Relaxed structures from a DFT study of N at the Σ13 (431)[-111] symmetric tilt grain boundary in bcc Mo

They can include metastable forms and reference structures, such as a clean host or a free molecule. Learned potentials proposed many of the starting structures, and made any amorphous part.

A periodic cell (Mo160N), relaxed in r2SCAN with the first 24 atoms held:
161
Lattice="10.9146 0 0 -4.5478 9.2756 0 0 0 25.2111" pbc="T T T"
Mo 1.447 1.663 0.618
Mo 4.175 1.663 0.618
Mo 6.904 1.663 0.618
Mo 9.633 1.663 0.618
Mo -2.049 4.208 0.898
Mo 0.68 4.208 0.898
Mo 3.409 4.208 0.898
Mo 6.138 4.208 0.898
Mo -2.865 6.838 1.715
Mo -0.137 6.838 1.715
Mo 2.592 6.838 1.715
Mo 5.321 6.838 1.715
Mo -0.591 2.2 23.496
Mo 2.138 2.2 23.496
Mo 4.866 2.2 23.496
Mo 7.595 2.2 23.496
Mo -4.323 8.845 24.313
Mo -1.594 8.845 24.313
Mo 1.135 8.845 24.313
Mo 3.864 8.845 24.313
Mo -0.827 6.301 24.593
Mo 1.902 6.301 24.593
Mo 4.63 6.301 24.593
Mo 7.359 6.301 24.593
Mo -3.89 9.242 2.329
Mo -1.161 9.241 2.328
Mo 1.566 9.241 2.325
Mo 4.296 9.242 2.325
Mo -0.261 2.517 2.943
Mo 2.466 2.516 2.939
Mo 5.194 2.517 2.94
Mo 7.926 2.515 2.938
Mo -1.119 4.975 3.456
Mo 1.61 4.975 3.453
Mo 4.337 4.974 3.453
Mo 7.068 4.974 3.452
Mo -2.049 7.476 4.161
Mo 0.679 7.476 4.159
Mo 3.408 7.478 4.155
Mo 6.138 7.478 4.155
Mo 1.588 0.705 4.771
Mo 4.315 0.704 4.771
Mo 7.045 0.707 4.771
Mo 9.774 0.706 4.774
Mo 0.663 3.208 5.372
Mo 3.391 3.208 5.373
Mo 6.13 3.206 5.365
Mo 8.853 3.212 5.375
Mo -0.215 5.694 5.971
Mo 2.513 5.695 5.968
Mo 5.246 5.696 5.96
Mo 7.974 5.695 5.968
Mo -3.874 8.204 6.636
Mo -1.15 8.201 6.639
Mo 1.579 8.203 6.632
Mo 4.311 8.207 6.627
Mo -0.211 1.418 7.225
Mo 2.518 1.415 7.23
Mo 5.246 1.412 7.225
Mo 7.975 1.413 7.226
Mo -1.137 3.921 7.845
Mo 1.588 3.921 7.838
Mo 4.346 3.909 7.797
Mo 7.056 3.917 7.826
Mo 3.419 6.437 8.425
Mo 6.148 6.419 8.434
Mo -2.038 6.413 8.457
Mo 0.683 6.423 8.451
Mo -2.982 8.922 9.144
Mo -0.24 8.916 9.148
Mo 2.48 8.93 9.147
Mo 5.21 8.926 9.142
Mo 0.707 2.106 9.666
Mo 3.436 2.093 9.666
Mo 6.167 2.107 9.652
Mo 8.899 2.112 9.662
Mo 2.631 4.625 10.172
Mo 5.26 4.653 10.267
Mo 7.981 4.654 10.287
Mo -0.197 4.668 10.37
Mo 1.491 7.043 10.922
Mo -1.282 7.097 10.9
Mo 4.242 7.075 10.875
Mo 6.938 7.061 10.891
Mo 2.482 0.403 11.707
Mo 5.198 0.407 11.694
Mo 7.921 0.392 11.674
Mo 10.68 0.408 11.703
N 1.423 5.062 11.818
Mo -1.086 2.892 12.007
Mo 4.456 2.946 11.983
Mo 7.165 2.939 11.997
Mo 1.685 2.979 11.995
Mo -3.295 7.603 13.233
Mo -0.569 7.624 13.23
Mo 4.904 7.617 13.223
Mo 2.187 7.67 13.252
Mo 0.16 5.08 13.5
Mo 2.949 5.076 13.496
Mo 5.64 5.061 13.499
Mo 8.394 5.064 13.503
Mo 1.009 2.419 14.338
Mo 3.734 2.433 14.32
Mo 6.461 2.448 14.333
Mo 9.194 2.439 14.353
Mo 2.044 0.025 14.942
Mo 4.775 0.037 14.946
Mo 7.51 0.041 14.945
Mo 10.232 0.028 14.948
Mo 1.147 6.755 15.548
Mo -1.586 6.76 15.561
Mo 3.874 6.755 15.553
Mo 6.601 6.754 15.555
Mo -0.734 4.296 16.082
Mo 1.993 4.299 16.052
Mo 4.724 4.299 16.058
Mo 7.455 4.303 16.068
Mo 0.204 1.787 16.783
Mo 2.932 1.796 16.771
Mo 5.662 1.794 16.772
Mo 8.388 1.794 16.79
Mo -3.426 8.566 17.389
Mo -0.7 8.567 17.386
Mo 2.03 8.568 17.392
Mo 4.759 8.567 17.392
Mo -2.506 6.064 17.989
Mo 0.226 6.062 17.986
Mo 2.952 6.063 17.983
Mo 5.681 6.064 17.986
Mo -1.622 3.576 18.578
Mo 1.109 3.576 18.58
Mo 3.834 3.576 18.573
Mo 6.56 3.578 18.579
Mo 2.043 1.063 19.25
Mo 4.77 1.062 19.249
Mo 7.499 1.064 19.25
Mo 10.229 1.062 19.251
Mo -1.624 7.851 19.839
Mo 1.105 7.851 19.839
Mo 3.833 7.85 19.84
Mo 6.562 7.85 19.841
Mo -0.701 5.348 20.44
Mo 2.028 5.348 20.439
Mo 4.755 5.348 20.439
Mo 7.485 5.346 20.439
Mo 0.217 2.846 21.054
Mo 2.946 2.845 21.054
Mo 5.672 2.844 21.053
Mo 8.402 2.844 21.056
Mo 1.147 0.338 21.76
Mo 3.875 0.339 21.759
Mo 6.604 0.338 21.76
Mo 9.333 0.339 21.76
Mo -2.544 7.156 22.271
Mo 0.184 7.155 22.27
Mo 2.913 7.156 22.27
Mo 5.643 7.155 22.27
Mo -1.622 4.606 22.885
Mo 1.107 4.606 22.884
Mo 3.835 4.607 22.883
Mo 6.564 4.607 22.884

A periodic cell (Mo160N), relaxed in r2SCAN with the first 24 atoms held:
161
Lattice="10.9146 0 0 -4.5478 9.2756 0 0 0 25.2111" pbc="T T T"
Mo 1.447 1.663 0.618
Mo 4.175 1.663 0.618
Mo 6.904 1.663 0.618
Mo 9.633 1.663 0.618
Mo -2.049 4.208 0.898
Mo 0.68 4.208 0.898
Mo 3.409 4.208 0.898
Mo 6.138 4.208 0.898
Mo -2.865 6.838 1.715
Mo -0.137 6.838 1.715
Mo 2.592 6.838 1.715
Mo 5.321 6.838 1.715
Mo -0.591 2.2 23.496
Mo 2.138 2.2 23.496
Mo 4.866 2.2 23.496
Mo 7.595 2.2 23.496
Mo -4.323 8.845 24.313
Mo -1.594 8.845 24.313
Mo 1.135 8.845 24.313
Mo 3.864 8.845 24.313
Mo -0.827 6.301 24.593
Mo 1.902 6.301 24.593
Mo 4.63 6.301 24.593
Mo 7.359 6.301 24.593
Mo -3.893 9.24 2.325
Mo -1.164 9.24 2.326
Mo 1.566 9.239 2.325
Mo 4.295 9.239 2.324
Mo -0.266 2.512 2.939
Mo 2.463 2.513 2.939
Mo 5.192 2.511 2.938
Mo 7.92 2.512 2.938
Mo -1.124 4.969 3.451
Mo 1.606 4.97 3.45
Mo 4.334 4.97 3.452
Mo 7.062 4.969 3.45
Mo -2.053 7.471 4.153
Mo 0.676 7.47 4.155
Mo 3.405 7.47 4.155
Mo 6.134 7.471 4.155
Mo 1.581 0.698 4.767
Mo 4.31 0.697 4.767
Mo 7.038 0.697 4.768
Mo 9.767 0.698 4.766
Mo 0.658 3.201 5.369
Mo 3.388 3.2 5.369
Mo 6.114 3.2 5.37
Mo 8.843 3.199 5.369
Mo -0.221 5.684 5.962
Mo 2.508 5.684 5.964
Mo 5.235 5.683 5.964
Mo 7.963 5.683 5.962
Mo -3.887 8.193 6.626
Mo -1.158 8.194 6.627
Mo 1.576 8.191 6.625
Mo 4.304 8.191 6.627
Mo -0.218 1.403 7.218
Mo 2.508 1.405 7.217
Mo 5.239 1.403 7.221
Mo 7.968 1.402 7.22
Mo -1.143 3.906 7.821
Mo 1.59 3.902 7.825
Mo 4.315 3.904 7.827
Mo 7.045 3.907 7.821
Mo -2.057 6.404 8.432
Mo 0.68 6.401 8.437
Mo 3.406 6.405 8.442
Mo 6.131 6.403 8.442
Mo -2.991 8.906 9.137
Mo -0.251 8.891 9.11
Mo 2.481 8.903 9.126
Mo 5.204 8.908 9.137
Mo 0.699 2.101 9.646
Mo 8.894 2.093 9.647
Mo 3.44 2.084 9.659
Mo 6.16 2.096 9.657
Mo -0.207 4.636 10.268
Mo 2.523 4.63 10.286
Mo 5.235 4.64 10.276
Mo 7.981 4.645 10.265
Mo -1.236 7.041 10.877
Mo 1.496 7.028 10.882
Mo 4.219 7.047 10.893
Mo 6.942 7.038 10.889
Mo 2.438 0.336 11.616
Mo 5.227 0.328 11.624
Mo 7.964 0.402 11.675
Mo 10.663 0.4 11.685
Mo 1.728 2.924 11.992
Mo 4.429 2.915 11.997
Mo -1.002 2.957 11.987
Mo 7.228 2.984 11.963
Mo -3.265 7.619 13.22
Mo -0.557 7.569 13.217
Mo 2.205 7.622 13.222
Mo 4.924 7.621 13.22
N 4.958 1.431 13.365
Mo 0.225 5.07 13.497
Mo 2.946 5.087 13.488
Mo 5.683 5.091 13.482
Mo 8.391 5.061 13.515
Mo 6.494 2.442 14.301
Mo 9.225 2.446 14.334
Mo 1.013 2.463 14.349
Mo 3.644 2.58 14.442
Mo 2.064 0.047 14.946
Mo 10.262 0.037 14.945
Mo 4.817 0.068 14.872
Mo 7.578 0.013 14.963
Mo -1.556 6.777 15.549
Mo 1.162 6.766 15.55
Mo 3.898 6.76 15.553
Mo 6.622 6.768 15.556
Mo -0.715 4.316 16.077
Mo 1.983 4.343 16.107
Mo 4.754 4.316 16.077
Mo 7.481 4.318 16.071
Mo 0.216 1.807 16.786
Mo 2.936 1.793 16.81
Mo 5.672 1.81 16.784
Mo 8.4 1.811 16.77
Mo -3.413 8.574 17.386
Mo -0.682 8.574 17.387
Mo 2.037 8.579 17.376
Mo 4.779 8.575 17.393
Mo -2.497 6.074 17.99
Mo 0.226 6.084 17.999
Mo 2.965 6.077 17.989
Mo 5.694 6.075 17.994
Mo -1.614 3.586 18.583
Mo 1.111 3.591 18.591
Mo 3.842 3.59 18.59
Mo 6.574 3.584 18.585
Mo 7.507 1.071 19.246
Mo 10.234 1.071 19.25
Mo 2.048 1.071 19.257
Mo 4.782 1.069 19.255
Mo -1.617 7.863 19.841
Mo 1.114 7.859 19.84
Mo 3.837 7.862 19.84
Mo 6.569 7.858 19.842
Mo -0.697 5.359 20.444
Mo 2.031 5.358 20.445
Mo 4.763 5.355 20.445
Mo 7.493 5.356 20.442
Mo 0.221 2.85 21.059
Mo 5.68 2.85 21.058
Mo 8.406 2.849 21.057
Mo 2.95 2.85 21.059
Mo 1.151 0.343 21.759
Mo 3.88 0.342 21.76
Mo 6.608 0.344 21.761
Mo 9.336 0.343 21.759
Mo -2.543 7.159 22.274
Mo 0.188 7.161 22.271
Mo 2.917 7.16 22.273
Mo 5.644 7.16 22.272
Mo -1.619 4.608 22.887
Mo 1.108 4.609 22.886
Mo 3.838 4.608 22.885
Mo 6.566 4.608 22.888

A periodic cell (Mo160N), relaxed in r2SCAN with the first 24 atoms held:
161
Lattice="10.9146 0 0 -4.5478 9.2756 0 0 0 25.2111" pbc="T T T"
Mo 1.447 1.663 0.618
Mo 4.175 1.663 0.618
Mo 6.904 1.663 0.618
Mo 9.633 1.663 0.618
Mo -2.049 4.208 0.898
Mo 0.68 4.208 0.898
Mo 3.409 4.208 0.898
Mo 6.138 4.208 0.898
Mo -2.865 6.838 1.715
Mo -0.137 6.838 1.715
Mo 2.592 6.838 1.715
Mo 5.321 6.838 1.715
Mo -0.591 2.2 23.496
Mo 2.138 2.2 23.496
Mo 4.866 2.2 23.496
Mo 7.595 2.2 23.496
Mo -4.323 8.845 24.313
Mo -1.594 8.845 24.313
Mo 1.135 8.845 24.313
Mo 3.864 8.845 24.313
Mo -0.827 6.301 24.593
Mo 1.902 6.301 24.593
Mo 4.63 6.301 24.593
Mo 7.359 6.301 24.593
Mo -3.895 9.243 2.328
Mo -1.165 9.243 2.328
Mo 1.563 9.244 2.327
Mo 4.291 9.242 2.328
Mo -0.267 2.516 2.938
Mo 2.463 2.517 2.941
Mo 5.191 2.517 2.941
Mo 7.919 2.516 2.941
Mo -1.126 4.974 3.453
Mo 1.606 4.976 3.453
Mo 4.334 4.976 3.454
Mo 7.06 4.976 3.453
Mo -2.059 7.48 4.157
Mo 0.672 7.476 4.154
Mo 3.399 7.483 4.16
Mo 6.128 7.481 4.159
Mo 1.579 0.709 4.77
Mo 4.311 0.704 4.773
Mo 7.036 0.707 4.776
Mo 9.762 0.709 4.774
Mo 0.656 3.207 5.37
Mo 3.389 3.208 5.372
Mo 6.114 3.209 5.374
Mo 8.84 3.211 5.369
Mo -0.226 5.696 5.954
Mo 2.506 5.697 5.96
Mo 5.229 5.7 5.967
Mo 7.957 5.696 5.966
Mo -3.892 8.212 6.635
Mo -1.162 8.209 6.627
Mo 1.571 8.218 6.638
Mo 4.293 8.213 6.642
Mo -0.22 1.42 7.226
Mo 2.514 1.418 7.225
Mo 5.243 1.415 7.234
Mo 7.965 1.419 7.238
Mo -1.151 3.907 7.815
Mo 1.586 3.911 7.814
Mo 4.323 3.921 7.827
Mo 7.04 3.929 7.828
Mo -2.071 6.422 8.431
Mo 0.659 6.415 8.407
Mo 3.383 6.419 8.433
Mo 6.114 6.436 8.446
Mo -2.977 8.934 9.137
Mo -0.269 8.915 9.145
Mo 5.217 8.955 9.143
Mo 2.462 8.937 9.222
Mo 0.726 2.117 9.665
Mo 3.444 2.115 9.662
Mo 6.171 2.146 9.652
Mo 8.895 2.105 9.671
Mo -0.226 4.616 10.231
Mo 2.546 4.649 10.256
Mo 5.237 4.697 10.288
Mo 7.971 4.676 10.264
Mo 1.306 6.879 10.881
Mo -1.296 7.065 10.891
Mo 4.167 7.146 10.861
Mo 6.926 7.083 10.883
N 2.487 8.53 11.323
Mo -0.117 0.449 11.719
Mo 2.547 0.448 11.725
Mo 5.261 0.417 11.653
Mo -0.963 3.027 11.997
Mo 1.754 2.983 11.992
Mo 4.479 2.975 11.989
Mo 7.194 2.997 11.995
Mo 8.24 0.602 12.259
Mo 4.95 7.543 13.226
Mo -3.285 7.587 13.223
Mo -0.571 7.592 13.224
Mo 2.179 7.578 13.199
Mo 5.684 5.037 13.547
Mo 0.227 5.075 13.52
Mo 2.941 5.053 13.525
Mo 8.407 5.057 13.528
Mo 1.041 2.436 14.324
Mo 3.78 2.426 14.328
Mo 6.505 2.437 14.33
Mo 9.243 2.465 14.339
Mo 2.052 0.028 14.929
Mo 4.799 0.018 14.929
Mo 7.525 0.016 14.948
Mo 10.239 0.028 14.907
Mo 3.882 6.749 15.55
Mo -1.569 6.757 15.557
Mo 1.158 6.759 15.561
Mo 6.621 6.752 15.564
Mo -0.707 4.298 16.079
Mo 2.021 4.292 16.069
Mo 4.748 4.29 16.076
Mo 7.479 4.293 16.078
Mo 0.222 1.79 16.769
Mo 2.952 1.787 16.763
Mo 5.681 1.784 16.774
Mo 8.411 1.788 16.775
Mo -3.415 8.566 17.378
Mo -0.685 8.565 17.381
Mo 2.042 8.56 17.392
Mo 4.775 8.564 17.379
Mo -2.491 6.061 17.992
Mo 0.237 6.056 17.988
Mo 2.967 6.059 17.989
Mo 5.694 6.061 17.986
Mo -1.609 3.572 18.581
Mo 1.121 3.568 18.578
Mo 3.847 3.57 18.579
Mo 6.577 3.571 18.58
Mo 2.054 1.06 19.247
Mo 4.781 1.062 19.246
Mo 7.512 1.059 19.25
Mo 10.24 1.059 19.246
Mo 3.845 7.848 19.838
Mo -1.615 7.851 19.837
Mo 1.113 7.851 19.836
Mo 6.571 7.851 19.838
Mo -0.692 5.346 20.443
Mo 2.038 5.347 20.441
Mo 4.766 5.346 20.442
Mo 7.492 5.346 20.442
Mo 0.224 2.843 21.055
Mo 2.952 2.842 21.054
Mo 5.68 2.842 21.056
Mo 8.409 2.842 21.056
Mo 1.153 0.337 21.758
Mo 3.881 0.336 21.759
Mo 6.61 0.337 21.758
Mo 9.338 0.338 21.759
Mo -2.539 7.155 22.27
Mo 0.19 7.155 22.271
Mo 2.918 7.154 22.269
Mo 5.647 7.156 22.27
Mo -1.618 4.606 22.884
Mo 1.112 4.604 22.886
Mo 3.839 4.605 22.885
Mo 6.568 4.605 22.885

A periodic cell (Mo160N), relaxed in r2SCAN with the first 24 atoms held:
161
Lattice="10.9146 0 0 -4.5478 9.2756 0 0 0 25.2111" pbc="T T T"
Mo 1.447 1.663 0.618
Mo 4.175 1.663 0.618
Mo 6.904 1.663 0.618
Mo 9.633 1.663 0.618
Mo -2.049 4.208 0.898
Mo 0.68 4.208 0.898
Mo 3.409 4.208 0.898
Mo 6.138 4.208 0.898
Mo -2.865 6.838 1.715
Mo -0.137 6.838 1.715
Mo 2.592 6.838 1.715
Mo 5.321 6.838 1.715
Mo -0.591 2.2 23.496
Mo 2.138 2.2 23.496
Mo 4.866 2.2 23.496
Mo 7.595 2.2 23.496
Mo -4.323 8.845 24.313
Mo -1.594 8.845 24.313
Mo 1.135 8.845 24.313
Mo 3.864 8.845 24.313
Mo -0.827 6.301 24.593
Mo 1.902 6.301 24.593
Mo 4.63 6.301 24.593
Mo 7.359 6.301 24.593
Mo -3.893 9.237 2.327
Mo -1.164 9.238 2.325
Mo 1.564 9.238 2.326
Mo 4.294 9.238 2.324
Mo -0.269 2.508 2.94
Mo 2.46 2.509 2.941
Mo 5.189 2.508 2.94
Mo 7.917 2.509 2.939
Mo -1.127 4.965 3.452
Mo 1.601 4.965 3.453
Mo 4.332 4.966 3.451
Mo 7.058 4.965 3.453
Mo -2.054 7.463 4.154
Mo 0.672 7.464 4.156
Mo 3.403 7.463 4.153
Mo 6.131 7.466 4.158
Mo 1.576 0.692 4.767
Mo 4.306 0.691 4.768
Mo 7.036 0.69 4.767
Mo 9.762 0.692 4.77
Mo 0.652 3.194 5.373
Mo 3.381 3.193 5.372
Mo 6.109 3.194 5.372
Mo 8.838 3.193 5.373
Mo -0.228 5.674 5.967
Mo 2.5 5.676 5.967
Mo 5.225 5.674 5.969
Mo 7.957 5.676 5.965
Mo -3.889 8.18 6.624
Mo -1.162 8.181 6.625
Mo 1.575 8.179 6.621
Mo 4.296 8.183 6.634
Mo -0.228 1.393 7.22
Mo 2.504 1.393 7.22
Mo 5.235 1.395 7.216
Mo 7.959 1.396 7.222
Mo -1.155 3.895 7.828
Mo 1.579 3.895 7.831
Mo 4.303 3.902 7.83
Mo 7.03 3.897 7.83
Mo -2.062 6.39 8.447
Mo 0.671 6.387 8.445
Mo 6.118 6.391 8.446
Mo 3.389 6.388 8.451
Mo -3.002 8.884 9.125
Mo -0.233 8.881 9.095
Mo 2.469 8.897 9.134
Mo 5.185 8.887 9.125
Mo 0.687 2.086 9.641
Mo 3.427 2.089 9.644
Mo 6.147 2.085 9.652
Mo 8.874 2.082 9.655
Mo -0.21 4.615 10.292
Mo 2.486 4.615 10.321
Mo 5.213 4.625 10.292
Mo 7.952 4.624 10.278
Mo -1.242 7.008 10.893
Mo 1.48 7.033 10.895
Mo 4.21 7.037 10.894
Mo 6.932 7.02 10.897
Mo 2.591 0.307 11.51
Mo 5.215 0.377 11.659
Mo 7.927 0.396 11.675
Mo 10.629 0.411 11.707
Mo 1.695 2.804 12.013
Mo 4.438 2.916 12.004
Mo 7.154 2.937 11.99
Mo -1.061 2.964 11.997
N 1.289 0.719 13.065
Mo -0.521 7.61 13.224
Mo 2.186 7.615 13.222
Mo 4.875 7.617 13.233
Mo -3.294 7.734 13.209
Mo -2.507 5.115 13.458
Mo 0.238 5.07 13.467
Mo 2.935 5.061 13.476
Mo 5.711 5.117 13.463
Mo 6.489 2.465 14.34
Mo 9.189 2.471 14.342
Mo 0.993 2.484 14.39
Mo 3.793 2.51 14.372
Mo 7.517 0.05 14.944
Mo 4.796 0.059 14.946
Mo 2.113 0.086 14.988
Mo 10.222 0.056 14.968
Mo -1.569 6.781 15.527
Mo 1.169 6.772 15.549
Mo 3.9 6.775 15.549
Mo 6.633 6.792 15.534
Mo -0.716 4.336 16.07
Mo 2.017 4.335 16.076
Mo 4.757 4.331 16.059
Mo 7.475 4.332 16.059
Mo 0.216 1.815 16.801
Mo 2.955 1.836 16.797
Mo 5.686 1.814 16.785
Mo 8.405 1.825 16.78
Mo -3.399 8.589 17.382
Mo -0.672 8.585 17.391
Mo 2.053 8.587 17.386
Mo 4.777 8.587 17.376
Mo -2.489 6.09 17.981
Mo 0.238 6.086 17.981
Mo 2.973 6.083 17.984
Mo 5.703 6.088 17.987
Mo -1.612 3.601 18.581
Mo 1.119 3.6 18.586
Mo 3.854 3.598 18.583
Mo 6.58 3.599 18.577
Mo 2.058 1.08 19.252
Mo 4.788 1.079 19.253
Mo 7.515 1.079 19.25
Mo 10.242 1.079 19.251
Mo -1.611 7.865 19.838
Mo 1.118 7.865 19.84
Mo 3.846 7.867 19.84
Mo 6.573 7.865 19.839
Mo -0.692 5.362 20.44
Mo 2.038 5.362 20.44
Mo 4.768 5.362 20.439
Mo 7.496 5.363 20.441
Mo 0.224 2.856 21.057
Mo 2.953 2.857 21.058
Mo 5.682 2.856 21.058
Mo 8.41 2.856 21.054
Mo 1.155 0.347 21.758
Mo 3.884 0.347 21.759
Mo 6.612 0.347 21.76
Mo 9.34 0.347 21.758
Mo -2.537 7.164 22.272
Mo 0.192 7.163 22.27
Mo 2.921 7.164 22.271
Mo 5.649 7.163 22.271
Mo -1.618 4.611 22.884
Mo 1.11 4.611 22.885
Mo 3.839 4.61 22.885
Mo 6.568 4.611 22.884

A periodic cell (Mo160N), relaxed in r2SCAN with the first 24 atoms held:
161
Lattice="10.9146 0 0 -4.5478 9.2756 0 0 0 25.2111" pbc="T T T"
Mo 1.447 1.663 0.618
Mo 4.175 1.663 0.618
Mo 6.904 1.663 0.618
Mo 9.633 1.663 0.618
Mo -2.049 4.208 0.898
Mo 0.68 4.208 0.898
Mo 3.409 4.208 0.898
Mo 6.138 4.208 0.898
Mo -2.865 6.838 1.715
Mo -0.137 6.838 1.715
Mo 2.592 6.838 1.715
Mo 5.321 6.838 1.715
Mo -0.591 2.2 23.496
Mo 2.138 2.2 23.496
Mo 4.866 2.2 23.496
Mo 7.595 2.2 23.496
Mo -4.323 8.845 24.313
Mo -1.594 8.845 24.313
Mo 1.135 8.845 24.313
Mo 3.864 8.845 24.313
Mo -0.827 6.301 24.593
Mo 1.902 6.301 24.593
Mo 4.63 6.301 24.593
Mo 7.359 6.301 24.593
Mo -3.894 9.244 2.327
Mo -1.166 9.245 2.327
Mo 1.561 9.243 2.33
Mo 4.291 9.246 2.328
Mo -0.267 2.52 2.937
Mo 2.462 2.517 2.94
Mo 5.19 2.519 2.942
Mo 7.916 2.519 2.938
Mo -1.127 4.98 3.451
Mo 1.605 4.978 3.453
Mo 4.332 4.976 3.454
Mo 7.058 4.979 3.452
Mo -2.057 7.484 4.158
Mo 0.67 7.483 4.157
Mo 3.399 7.479 4.157
Mo 6.128 7.484 4.153
Mo 1.58 0.709 4.769
Mo 4.304 0.711 4.779
Mo 7.03 0.711 4.774
Mo 9.762 0.707 4.763
Mo 0.654 3.217 5.365
Mo 3.385 3.212 5.376
Mo 6.107 3.213 5.375
Mo 8.836 3.217 5.363
Mo -0.226 5.705 5.964
Mo 2.508 5.703 5.963
Mo 5.231 5.701 5.967
Mo 7.952 5.709 5.959
Mo -3.883 8.209 6.638
Mo -1.162 8.213 6.641
Mo 1.572 8.213 6.632
Mo 4.3 8.21 6.627
Mo -0.23 1.423 7.197
Mo 2.501 1.425 7.233
Mo 5.224 1.423 7.244
Mo 7.96 1.426 7.22
Mo 1.593 3.944 7.821
Mo 4.311 3.918 7.838
Mo 7.035 3.922 7.823
Mo -1.17 3.951 7.796
Mo -2.061 6.435 8.444
Mo 0.678 6.429 8.439
Mo 3.405 6.431 8.442
Mo 6.135 6.433 8.435
Mo -0.216 8.905 9.14
Mo 2.491 8.929 9.137
Mo 5.208 8.929 9.132
Mo -2.968 8.952 9.203
Mo 0.585 2.231 9.543
Mo 3.426 2.039 9.724
Mo 6.162 2.113 9.668
Mo 8.881 2.118 9.653
Mo 7.982 4.648 10.259
Mo -0.229 4.693 10.287
Mo 2.522 4.679 10.28
Mo 5.245 4.662 10.269
N 1.729 1.086 10.807
Mo 6.933 7.013 10.898
Mo -1.253 7.069 10.866
Mo 1.5 7.076 10.892
Mo 4.22 7.08 10.884
Mo -0.133 0.379 11.673
Mo 5.372 0.427 11.733
Mo 8.022 0.425 11.719
Mo 1.721 2.939 11.956
Mo -0.996 2.963 11.988
Mo 4.513 3.012 12.014
Mo 7.211 2.965 11.997
Mo 2.842 0.527 12.401
Mo -0.553 7.534 13.223
Mo -3.3 7.551 13.223
Mo 2.188 7.577 13.223
Mo 4.918 7.579 13.222
Mo 0.233 5.017 13.524
Mo 2.942 5.04 13.507
Mo 5.669 5.034 13.537
Mo 8.407 5.039 13.514
Mo 1.054 2.438 14.323
Mo 3.78 2.433 14.328
Mo 6.506 2.424 14.333
Mo 9.238 2.426 14.331
Mo 4.799 0.003 14.934
Mo 7.513 0.015 14.931
Mo 10.248 0.019 14.927
Mo -2.499 9.273 14.971
Mo -1.568 6.734 15.56
Mo 1.169 6.736 15.554
Mo 3.892 6.745 15.559
Mo 6.619 6.74 15.559
Mo -0.707 4.279 16.077
Mo 2.026 4.28 16.072
Mo 4.754 4.289 16.081
Mo 7.483 4.279 16.076
Mo 0.221 1.776 16.779
Mo 2.952 1.776 16.776
Mo 5.68 1.778 16.771
Mo 8.408 1.775 16.77
Mo -3.419 8.55 17.394
Mo -0.678 8.552 17.384
Mo 2.048 8.552 17.386
Mo 4.772 8.555 17.383
Mo -2.489 6.05 17.993
Mo 0.24 6.05 17.987
Mo 5.694 6.045 17.989
Mo 2.966 6.052 17.991
Mo -1.609 3.563 18.583
Mo 1.121 3.563 18.582
Mo 3.849 3.563 18.583
Mo 6.58 3.561 18.582
Mo 4.784 1.051 19.248
Mo 7.512 1.053 19.248
Mo 10.238 1.056 19.248
Mo 2.056 1.053 19.251
Mo -1.611 7.841 19.842
Mo 1.116 7.844 19.84
Mo 3.845 7.843 19.839
Mo 6.574 7.846 19.837
Mo -0.691 5.34 20.443
Mo 2.037 5.34 20.443
Mo 4.767 5.341 20.442
Mo 7.495 5.34 20.442
Mo 0.223 2.837 21.056
Mo 2.954 2.838 21.056
Mo 5.682 2.838 21.056
Mo 8.41 2.838 21.055
Mo 1.153 0.334 21.759
Mo 3.882 0.335 21.76
Mo 6.611 0.334 21.76
Mo 9.339 0.333 21.762
Mo -2.539 7.152 22.27
Mo 0.191 7.152 22.272
Mo 2.919 7.152 22.27
Mo 5.647 7.151 22.272
Mo -1.617 4.604 22.886
Mo 1.112 4.604 22.885
Mo 3.841 4.604 22.886
Mo 6.57 4.603 22.886
